Relaxed structures from a DFT study of the gas-phase protolysis Ir(acac)(CO)2 + HI → IrI(CO)2 + Hacac; Hacac: acetylacetone (enol), acac: acetylacetonate

They can include metastable forms and fragments. Learned potentials proposed many of the starting structures.

The products' complex (7 C, 8 H, 1 I, 1 Ir and 4 O atoms, singlet), relaxed in ωB97X-D3(BJ):
21
pbc="F F F"
Ir -1.695 -0.46 2.072
C 1.47 -0.546 -3.436
H 0.808 -0.239 -4.261
H 2.388 0.055 -3.455
H 1.72 -1.607 -3.592
C 0.742 -0.401 -2.14
O -0.379 -1.09 -2.085
C 1.203 0.373 -1.093
H 2.146 0.905 -1.208
C 0.506 0.46 0.146
C 1.084 1.214 1.301
H 1.42 0.473 2.045
H 0.297 1.814 1.783
H 1.927 1.848 1
O -0.611 -0.129 0.279
C -2.922 0.871 1.63
O -3.676 1.69 1.359
C -2.589 -0.858 3.624
O -3.132 -1.11 4.598
I 0.071 -2.315 2.62
H -0.777 -0.948 -1.187
